Relaxed structures from a DFT study of an ordered monolayer of the alkyne C8H6 (R-C≡CH → RCC* + ½ H2, R = phenyl) on bare Cu(111)

They can include metastable forms, forms that only their symmetry keeps from distorting, and reference structures, such as a clean host or a free molecule. Many lattices were held, and may come from another functional. Learned potentials proposed many of the starting structures, and made any amorphous part.

A free molecule (8 C and 6 H atoms), relaxed in rev-vdW-DF2:
14
pbc="F F F"
C 0.007 -0.001 -3.365
C 0.005 -0.002 -2.153
C 0.002 0 -0.729
C -1.214 0.001 -0.018
C -1.212 0.001 1.375
C -0.005 0 2.078
C 1.205 0 1.38
C 1.214 -0.001 -0.012
H 0.01 -0.002 -4.435
H -2.153 0.001 -0.572
H -2.16 0.002 1.916
H -0.007 0.001 3.17
H 2.151 -0.001 1.926
H 2.156 -0.001 -0.561

A slab (16 C, 28 Cu and 10 H atoms), relaxed in rev-vdW-DF2 with the first 14 atoms held:
54
Lattice="5.035 4.3604 0 -6.2938 2.1802 0 0 0 30" pbc="T T F"
Cu -2.518 1.453 1
Cu 0 1.453 1
Cu -3.776 3.634 1
Cu -1.259 3.634 1
Cu 1.259 3.634 1
Cu 3.776 3.634 1
Cu 0 5.814 1
Cu -1.259 0.727 3.055
Cu -5.035 2.907 3.055
Cu -2.518 2.907 3.055
Cu 0 2.907 3.055
Cu 2.517 2.907 3.055
Cu -1.259 5.087 3.055
Cu 1.259 5.087 3.055
Cu -1.268 2.145 5.149
Cu -3.772 2.17 5.131
Cu -0.006 4.354 5.143
Cu -6.27 2.183 5.162
Cu 1.263 2.168 5.152
Cu -2.507 4.32 5.15
Cu 2.489 4.348 5.16
Cu -1.249 3.626 7.249
Cu 3.778 3.626 7.15
Cu -3.752 3.655 7.233
Cu -2.548 1.396 7.289
Cu -0.041 1.425 7.296
Cu 1.272 3.597 7.279
Cu -0.023 5.811 7.274
C -3.879 2.152 8.674
C -0.03 2.879 8.697
H -2.089 5.15 9.396
C -3.582 2.948 9.602
C 0.115 3.01 9.933
C -2.348 4.892 10.429
C -3.16 3.766 10.676
H 1.634 4.887 11.058
H -1.153 6.464 11.243
C 0.287 3.216 11.321
C -1.823 5.633 11.477
C 1.12 4.258 11.789
H -1.053 1.626 11.911
C -3.485 3.453 12.015
H -4.138 2.604 12.222
C -0.379 2.405 12.267
C -2.125 5.297 12.797
C -2.969 4.214 13.057
C 1.277 4.467 13.155
H 1.93 5.271 13.504
C -0.197 2.614 13.63
H -1.7 5.874 13.623
C 0.626 3.647 14.082
H -3.223 3.955 14.088
H -0.722 1.978 14.348
H 0.764 3.813 15.154

A slab (16 C, 28 Cu and 10 H atoms), relaxed in rev-vdW-DF2 with the first 14 atoms held:
54
Lattice="-6.2938 6.5407 0 -3.7763 -2.1802 0 0 0 30" pbc="T T F"
Cu -3.776 -0.727 1
Cu -1.259 -0.727 1
Cu -5.035 1.453 1
Cu -2.518 1.453 1
Cu -8.811 3.634 1
Cu -6.294 3.634 1
Cu -3.776 3.634 1
Cu -2.518 -1.453 3.055
Cu -6.294 0.727 3.055
Cu -3.776 0.727 3.055
Cu -1.259 0.727 3.055
Cu -7.553 2.907 3.055
Cu -5.035 2.907 3.055
Cu -6.294 5.087 3.055
Cu -3.769 -2.166 5.141
Cu -5.038 -0.012 5.118
Cu -5.033 4.37 5.118
Cu -2.502 -0.004 5.196
Cu -6.27 2.186 5.166
Cu -3.775 2.153 5.153
Cu -7.554 4.35 5.162
Cu -8.813 3.646 7.246
Cu -3.791 3.624 7.15
Cu -3.759 -0.695 7.261
Cu -1.257 -0.719 7.262
Cu -5.028 1.457 7.309
Cu -2.519 1.473 7.262
Cu -6.292 3.567 7.251
C -6.236 5.109 8.637
C -5.016 0.043 8.699
C -6.417 4.417 9.671
H -7.288 1.886 9.783
C -5.207 -0.358 9.871
H -2.389 -0.61 10.392
C -7.126 2.34 10.765
C -6.656 3.672 10.843
C -1.664 1.285 11.155
C -2.169 -0.027 11.29
C -7.388 1.631 11.927
H -3.993 2.793 11.852
C -6.427 4.239 12.114
H -4.786 0.864 12.226
H -6.044 5.256 12.173
C -5.178 -0.147 12.324
H -2.771 -1.574 12.649
C -2.382 -0.56 12.555
C -7.17 2.208 13.184
C -6.682 3.509 13.272
C -1.635 1.49 13.583
C -2.114 0.186 13.706
H -7.382 1.633 14.089
H -6.502 3.969 14.248
H -5.197 -0.092 14.473
H -2.292 -0.248 14.694

A slab (16 C, 28 Cu and 10 H atoms), relaxed in rev-vdW-DF2 with the first 14 atoms held:
54
Lattice="5.035 4.3604 0 -6.2938 2.1802 0 0 0 30" pbc="T T F"
Cu -2.518 1.453 1
Cu 0 1.453 1
Cu -3.776 3.634 1
Cu -1.259 3.634 1
Cu 1.259 3.634 1
Cu 3.776 3.634 1
Cu 0 5.814 1
Cu -1.259 0.727 3.055
Cu -5.035 2.907 3.055
Cu -2.518 2.907 3.055
Cu 0 2.907 3.055
Cu 2.517 2.907 3.055
Cu -1.259 5.087 3.055
Cu 1.259 5.087 3.055
Cu -0.001 0.005 5.136
Cu -3.774 2.178 5.134
Cu -1.238 2.167 5.149
Cu 1.278 2.153 5.156
Cu -2.528 4.33 5.152
Cu -0.004 4.334 5.156
Cu 2.504 4.356 5.152
Cu -2.522 1.416 7.231
Cu 3.797 3.65 7.168
Cu -0.011 5.786 7.175
Cu 0.017 1.427 7.306
Cu 1.272 3.639 7.251
Cu -1.25 3.661 7.262
Cu -3.786 3.617 7.385
C 1.134 2.291 8.73
C -2.402 2.695 8.666
C -2.079 3.162 9.78
C 1.256 2.523 9.951
H -0.454 5.226 10.432
H 2.831 4.401 11.026
C -1.8 3.649 11.07
C 1.439 2.77 11.33
C -0.924 4.733 11.29
C 2.303 3.797 11.772
H 0.071 1.217 11.946
H -3.087 2.185 11.995
C -2.403 3.014 12.18
C 0.755 1.995 12.291
C -0.648 5.139 12.592
H 0.045 5.963 12.766
C 2.471 4.029 13.132
C -2.121 3.435 13.47
H 3.145 4.823 13.462
C 0.942 2.232 13.648
C -1.235 4.495 13.681
C 1.796 3.249 14.076
H -2.597 2.936 14.319
H 0.403 1.623 14.381
H -1.001 4.82 14.698
H 1.941 3.433 15.144

A slab (16 C, 32 Cu and 10 H atoms), relaxed in rev-vdW-DF2 with the first 16 atoms held:
58
Lattice="-5.035 8.7209 0 -3.7763 -2.1802 0 0 0 30" pbc="T T F"
Cu -3.776 -0.727 1
Cu -1.259 -0.727 1
Cu -5.035 1.453 1
Cu -2.518 1.453 1
Cu -6.294 3.634 1
Cu -3.776 3.634 1
Cu -7.552 5.814 1
Cu -5.035 5.814 1
Cu -2.518 -1.454 3.055
Cu -3.776 0.727 3.055
Cu -1.259 0.727 3.055
Cu -5.035 2.907 3.055
Cu -2.517 2.907 3.055
Cu -6.294 5.087 3.055
Cu -3.776 5.087 3.055
Cu -5.035 7.267 3.055
Cu -1.273 2.189 5.136
Cu -2.518 4.354 5.124
Cu -3.789 6.55 5.136
Cu -5.036 8.714 5.124
Cu -2.497 0.009 5.18
Cu -3.803 2.168 5.179
Cu -5.014 4.37 5.18
Cu -6.32 6.53 5.18
Cu -3.771 -0.71 7.144
Cu -6.291 3.651 7.145
Cu -1.255 -0.71 7.284
Cu -2.512 1.421 7.259
Cu -5.049 1.473 7.299
Cu -3.774 3.651 7.284
Cu -7.566 5.835 7.299
Cu -5.03 5.782 7.26
C -2.491 2.936 8.699
C -5.004 7.299 8.7
H -2.984 -0.414 9.562
H -5.475 3.951 9.567
C -2.695 2.218 9.71
C -5.209 6.583 9.713
C -3.089 -0.027 10.582
C -5.591 4.338 10.585
C -2.951 1.362 10.807
C -5.464 5.729 10.81
H -3.451 -1.96 11.416
H -5.948 2.404 11.419
C -3.351 -0.894 11.632
C -5.855 3.469 11.635
C -3.081 1.845 12.128
C -5.609 6.212 12.129
H -2.986 2.914 12.323
H -5.524 7.281 12.324
C -3.476 -0.406 12.936
C -5.997 3.959 12.936
C -3.341 0.965 13.176
C -5.871 5.331 13.176
H -3.689 -1.091 13.761
H -6.21 3.274 13.761
H -3.443 1.356 14.191
H -5.986 5.723 14.19

A slab (32 Cu atoms), relaxed in rev-vdW-DF2 with the first 16 atoms held:
32
Lattice="-5.035 8.7209 0 -3.7763 -2.1802 0 0 0 30" pbc="T T F"
Cu -3.776 -0.727 1
Cu -1.259 -0.727 1
Cu -5.035 1.453 1
Cu -2.517 1.453 1
Cu -6.294 3.634 1
Cu -3.776 3.634 1
Cu -7.552 5.814 1
Cu -5.035 5.814 1
Cu -2.518 -1.453 3.055
Cu -3.776 0.727 3.055
Cu -1.259 0.727 3.055
Cu -5.035 2.907 3.055
Cu -2.518 2.907 3.055
Cu -6.294 5.087 3.055
Cu -3.776 5.087 3.055
Cu -5.035 7.267 3.055
Cu -2.528 -0.001 5.15
Cu -0.01 -0.002 5.149
Cu -3.786 2.179 5.149
Cu -1.269 2.178 5.149
Cu -5.044 4.36 5.148
Cu -2.527 4.358 5.148
Cu -6.303 6.54 5.15
Cu -3.785 6.538 5.15
Cu -3.788 -0.731 7.231
Cu -1.27 -0.731 7.23
Cu -5.047 1.45 7.23
Cu -2.529 1.45 7.231
Cu -6.306 3.63 7.231
Cu -3.788 3.63 7.232
Cu -7.565 5.81 7.233
Cu -5.047 5.809 7.23

A slab (16 C, 32 Cu and 10 H atoms), relaxed in rev-vdW-DF2 with the first 16 atoms held:
58
Lattice="0 8.7209 0 -5.035 0 0 0 0 30" pbc="T T F"
Cu -2.518 1.453 1
Cu 0 1.453 1
Cu -3.776 3.634 1
Cu -1.259 3.634 1
Cu -2.518 5.814 1
Cu 0 5.814 1
Cu -3.776 7.994 1
Cu -1.259 7.994 1
Cu -3.776 0.727 3.055
Cu -1.259 0.727 3.055
Cu -2.518 2.907 3.055
Cu 0 2.907 3.055
Cu -3.776 5.087 3.055
Cu -1.259 5.087 3.055
Cu -2.518 7.267 3.055
Cu 0 7.267 3.055
Cu -2.512 4.345 5.118
Cu -0.008 4.348 5.131
Cu -2.512 8.705 5.118
Cu -0.008 8.709 5.13
Cu -3.771 2.136 5.172
Cu -1.26 2.187 5.173
Cu -3.771 6.497 5.173
Cu -1.26 6.547 5.173
Cu -3.786 3.592 7.142
Cu -3.786 7.952 7.143
Cu -5.003 1.445 7.255
Cu -2.528 1.419 7.281
Cu -1.281 3.615 7.284
Cu -5.002 5.805 7.257
Cu -2.528 5.78 7.282
Cu -1.282 7.974 7.283
C -1.269 0.656 8.688
C -1.268 5.019 8.691
H -3.602 2.704 9.585
H -3.61 7.069 9.607
C -0.722 1.154 9.706
C -0.728 5.514 9.713
C -3.988 2.58 10.602
C -3.999 6.94 10.622
C -0.093 1.769 10.812
C -0.104 6.127 10.825
H -2.482 3.824 11.465
H -2.5 8.185 11.498
C -3.361 3.209 11.668
C -3.378 7.566 11.693
C -0.572 1.609 12.132
C -0.588 5.963 12.142
H -1.453 0.995 12.314
H -1.47 5.347 12.319
C -3.843 3.044 12.97
C -3.865 7.396 12.993
C -4.967 2.243 13.194
C -4.989 6.593 13.209
H -3.347 3.543 13.806
H -3.373 7.892 13.833
H -0.319 2.111 14.208
H -0.345 6.456 14.221

A slab (32 Cu atoms), relaxed in rev-vdW-DF2 with the first 16 atoms held:
32
Lattice="0 8.7209 0 -5.035 0 0 0 0 30" pbc="T T F"
Cu -2.517 1.453 1
Cu 0 1.453 1
Cu -3.776 3.634 1
Cu -1.259 3.634 1
Cu -2.517 5.814 1
Cu 0 5.814 1
Cu -3.776 7.994 1
Cu -1.259 7.994 1
Cu -3.776 0.727 3.055
Cu -1.259 0.727 3.055
Cu -2.518 2.907 3.055
Cu 0 2.907 3.055
Cu -3.776 5.087 3.055
Cu -1.259 5.087 3.055
Cu -2.518 7.267 3.055
Cu 0 7.267 3.055
Cu -3.777 2.167 5.138
Cu -1.26 2.169 5.139
Cu -2.517 4.348 5.139
Cu 0 4.348 5.138
Cu -3.778 6.528 5.14
Cu -1.26 6.528 5.138
Cu -2.518 8.708 5.14
Cu 0 8.708 5.138
Cu -2.52 1.43 7.22
Cu -0.003 1.43 7.218
Cu -3.78 3.61 7.22
Cu -1.262 3.61 7.223
Cu -2.52 5.79 7.22
Cu -0.003 5.791 7.221
Cu -3.779 7.971 7.22
Cu -1.262 7.97 7.22

A slab (16 C, 32 Cu and 10 H atoms), relaxed in rev-vdW-DF2 with the first 16 atoms held:
58
Lattice="-5.035 4.3604 0 -5.035 -4.3604 0 0 0 30" pbc="T T F"
Cu -5.035 -2.907 1
Cu -8.811 -0.727 1
Cu -6.294 -0.727 1
Cu -3.776 -0.727 1
Cu -1.259 -0.727 1
Cu -7.552 1.453 1
Cu -5.035 1.453 1
Cu -2.518 1.453 1
Cu -7.553 -1.454 3.055
Cu -5.035 -1.454 3.055
Cu -2.518 -1.454 3.055
Cu -8.811 0.727 3.055
Cu -6.294 0.727 3.055
Cu -3.776 0.727 3.055
Cu -1.259 0.727 3.055
Cu -5.035 2.907 3.055
Cu -6.288 -2.201 5.113
Cu -3.786 -2.196 5.124
Cu -6.285 2.161 5.113
Cu -3.782 2.164 5.124
Cu -2.507 -0.05 5.182
Cu -7.547 -0.045 5.168
Cu -5.032 -0.004 5.158
Cu 0 0 5.173
Cu -7.568 1.416 7.137
Cu -2.527 1.408 7.148
Cu -5.061 -2.925 7.284
Cu -6.319 -0.76 7.262
Cu -1.265 -0.77 7.31
Cu -8.781 -0.736 7.252
Cu -3.741 -0.745 7.26
Cu -5.059 1.415 7.252
C -5.085 -1.471 8.669
C -5.008 2.797 8.673
C -4.585 -1.023 9.731
C -4.43 3.181 9.72
H -7.769 0.875 9.796
H -2.231 0.237 9.884
C -7.978 0.448 10.782
C -8.841 -0.671 10.88
C -3.964 -0.567 10.914
C -2.694 0.055 10.86
H -6.786 1.887 11.833
C -7.424 1.006 11.926
C -2.034 0.405 12.032
H -1.044 0.865 11.972
H -5.555 -1.24 12.22
C -4.566 -0.782 12.175
H -4.681 2.238 12.229
C -4.052 3.126 12.151
C -7.698 0.459 13.184
C -8.518 -0.668 13.289
C -3.896 -0.422 13.34
C -2.623 0.156 13.276
H -7.264 0.911 14.08
H -2.093 0.42 14.194
H -8.718 -1.113 14.267
H -4.368 -0.605 14.309

A slab (8 C, 20 Cu and 5 H atoms), relaxed in rev-vdW-DF2 with the first 10 atoms held:
33
Lattice="-5.035 4.3604 0 -3.7763 -2.1802 0 0 0 30" pbc="T T F"
Cu -3.776 -0.727 1
Cu -1.259 -0.727 1
Cu -7.552 1.453 1
Cu -5.035 1.453 1
Cu -2.518 1.453 1
Cu -2.518 -1.453 3.055
Cu -6.294 0.727 3.055
Cu -3.776 0.727 3.055
Cu -1.259 0.727 3.055
Cu -5.035 2.907 3.055
Cu -5.045 -0.005 5.136
Cu -2.519 0.007 5.142
Cu -6.294 2.163 5.121
Cu -3.795 2.161 5.193
Cu -5.013 4.335 5.15
Cu -3.76 -0.748 7.178
Cu -1.244 -0.716 7.177
Cu -2.514 1.386 7.26
Cu -7.56 1.482 7.31
Cu -5.05 1.464 7.292
C -6.267 0.731 8.677
C -2.649 2.103 9.629
H -1.472 -0.272 9.984
C -2.872 1.217 10.71
C -2.192 -0.021 10.77
C -3.808 1.534 11.72
H -4.35 2.482 11.662
C -2.447 -0.91 11.809
H -6.956 2.492 11.833
C -3.379 -0.59 12.801
C -4.056 0.634 12.752
H -4.796 0.879 13.518
H -3.591 -1.299 13.605

A slab (8 C, 20 Cu and 5 H atoms), relaxed in rev-vdW-DF2 with the first 10 atoms held:
33
Lattice="-5.035 4.3604 0 -3.7763 -2.1802 0 0 0 30" pbc="T T F"
Cu -3.776 -0.727 1
Cu -1.259 -0.727 1
Cu -7.552 1.453 1
Cu -5.035 1.453 1
Cu -2.518 1.453 1
Cu -2.518 -1.453 3.055
Cu -6.294 0.727 3.055
Cu -3.776 0.727 3.055
Cu -1.259 0.727 3.055
Cu -5.035 2.907 3.055
Cu -5.047 -0.011 5.133
Cu -2.521 0.007 5.147
Cu -6.297 2.16 5.128
Cu -3.789 2.16 5.176
Cu -5.014 4.329 5.158
Cu -3.765 -0.752 7.174
Cu -1.269 -0.718 7.184
Cu -5.044 1.458 7.237
Cu -2.527 1.401 7.287
Cu -7.586 1.462 7.338
C -6.381 0.766 8.689
C -5.676 0.391 9.658
H -0.522 0.281 9.903
C -4.11 -1.185 10.71
C -4.798 0.049 10.715
C -3.188 -1.474 11.712
H -7.677 1.939 11.678
C -4.551 0.969 11.759
H -5.073 1.93 11.753
C -2.951 -0.558 12.742
C -3.638 0.661 12.763
H -2.22 -0.785 13.521
H -3.444 1.384 13.559

A slab (8 C, 20 Cu and 5 H atoms), relaxed in rev-vdW-DF2 with the first 10 atoms held:
33
Lattice="-5.035 4.3604 0 -3.7763 -2.1802 0 0 0 30" pbc="T T F"
Cu -3.776 -0.727 1
Cu -1.259 -0.727 1
Cu -7.552 1.453 1
Cu -5.035 1.453 1
Cu -2.518 1.453 1
Cu -2.518 -1.453 3.055
Cu -6.294 0.727 3.055
Cu -3.776 0.727 3.055
Cu -1.259 0.727 3.055
Cu -5.035 2.907 3.055
Cu -5.045 -0.007 5.13
Cu -2.517 0.007 5.143
Cu -6.297 2.161 5.13
Cu -3.793 2.161 5.176
Cu -5.013 4.33 5.157
Cu -3.764 -0.749 7.168
Cu -1.262 -0.714 7.191
Cu -2.527 1.405 7.268
Cu -7.574 1.466 7.334
Cu -5.045 1.456 7.256
C -6.363 0.737 8.685
H -3.421 -0.736 9.846
C -5.845 0.363 9.764
C -3.909 -0.688 10.825
C -5.197 -0.11 10.928
H -7.306 2.743 11.855
C -3.271 -1.187 11.954
C -5.819 -0.047 12.195
H -3.048 2.553 12.275
C -3.896 -1.12 13.204
C -5.166 -0.547 13.318
H -3.389 -1.51 14.09
H -5.661 -0.501 14.291
